Relaxed surfaces of Cu8Al (P-31m)

Miller indices refer to the conventional cell with roughly a = 4.4 Å, c = 12.5 Å. A slab's termination, or an adsorbate's site, needn't be the most stable one. Unless it was free, the lattice is the bulk crystal's, which may come from another functional.

A (0001) slab with Cu3 beyond the crystal's formula (Al2Cu19), relaxed in r2SCAN:
21
Lattice="4.4433 0 0 -2.2216 3.848 0 0 0 26.548" pbc="T T F"
Al 0 2.565 7.024
Cu 0 0 7.125
Cu 2.222 1.283 7.12
Cu -0.74 1.285 9.186
Cu 1.478 2.565 9.186
Cu -0.738 3.846 9.186
Cu 0.739 1.284 11.228
Cu -1.479 2.567 11.228
Cu 0.741 3.846 11.228
Cu 0 0 13.274
Cu 2.222 1.283 13.268
Cu 0 2.565 13.281
Cu 1.481 0.002 15.32
Cu 3.701 1.281 15.32
Cu 1.483 2.564 15.32
Cu 2.96 0.002 17.362
Cu 0.743 1.283 17.362
Cu 2.961 2.563 17.362
Cu 0 0 19.423
Cu 0 2.565 19.428
Al 2.222 1.283 19.524

A (0001) slab with AlCu5 beyond the crystal's formula (Al4Cu29), relaxed in r2SCAN:
33
Lattice="4.4433 0 0 -2.2216 3.848 0 0 0 34.7423" pbc="T T F"
Al 1.48 0 6.959
Cu 3.7 1.284 7.06
Cu 1.478 2.564 7.06
Cu 2.957 0 9.121
Cu 0.738 1.279 9.121
Cu -1.483 2.569 9.121
Cu 4.442 0 11.166
Cu 2.219 1.282 11.159
Cu -0.003 2.566 11.159
Cu 1.482 0 13.215
Cu 3.701 1.284 13.209
Cu 1.479 2.564 13.209
Cu 2.962 0 15.263
Cu 0.74 1.285 15.261
Cu 2.962 2.563 15.261
Cu 0 0 17.371
Al 2.222 1.283 17.371
Al 0 2.565 17.371
Cu 1.481 0 19.479
Cu -0.74 1.285 19.482
Cu 1.481 2.563 19.482
Cu 2.961 0 21.528
Cu 0.743 1.284 21.534
Cu -1.479 2.564 21.534
Cu 0.001 0 23.577
Cu 2.224 1.282 23.583
Cu 0.003 2.566 23.583
Cu 1.486 0 25.621
Cu -0.738 1.279 25.621
Cu 1.483 2.569 25.621
Cu 0.743 1.284 27.683
Cu -1.478 2.564 27.683
Al 2.963 0 27.783

A (0001) slab with Al2Cu4 beyond the crystal's formula (Al6Cu36), relaxed in r2SCAN:
42
Lattice="4.4433 0 0 0 7.696 0 0 0 26.548" pbc="T T F"
Al 0.008 2.467 7.002
Al 0.017 5.11 6.993
Al 2.238 6.522 6.996
Cu 2.228 1.307 7.114
Cu 2.236 3.875 7.065
Cu 0.011 7.665 7.087
Cu 1.48 0.003 9.192
Cu 3.707 1.276 9.185
Cu 1.48 2.58 9.176
Cu 3.703 3.842 9.171
Cu 1.471 5.145 9.173
Cu 3.691 6.396 9.185
Cu 0.74 1.287 11.223
Cu 2.96 2.564 11.222
Cu 0.739 3.85 11.223
Cu 2.957 5.126 11.227
Cu 0.738 6.416 11.229
Cu 2.962 7.694 11.226
Cu 0 0 13.274
Cu 2.22 1.283 13.272
Cu 4.442 2.566 13.275
Cu 2.222 3.848 13.274
Cu 0.001 5.13 13.273
Cu 2.223 6.413 13.276
Cu 1.481 0.002 15.322
Cu 3.706 1.28 15.319
Cu 1.486 2.57 15.321
Cu 3.704 3.846 15.325
Cu 1.483 5.132 15.326
Cu 3.704 6.409 15.325
Cu 0.752 1.3 17.363
Cu 2.972 2.551 17.375
Cu 0.741 3.854 17.377
Cu 2.963 5.116 17.372
Cu 0.736 6.42 17.363
Cu 2.963 7.693 17.356
Cu 2.216 6.389 19.434
Cu 4.432 0.031 19.461
Cu 2.207 3.821 19.483
Al 4.435 5.229 19.546
Al 2.205 1.174 19.552
Al 4.426 2.586 19.555
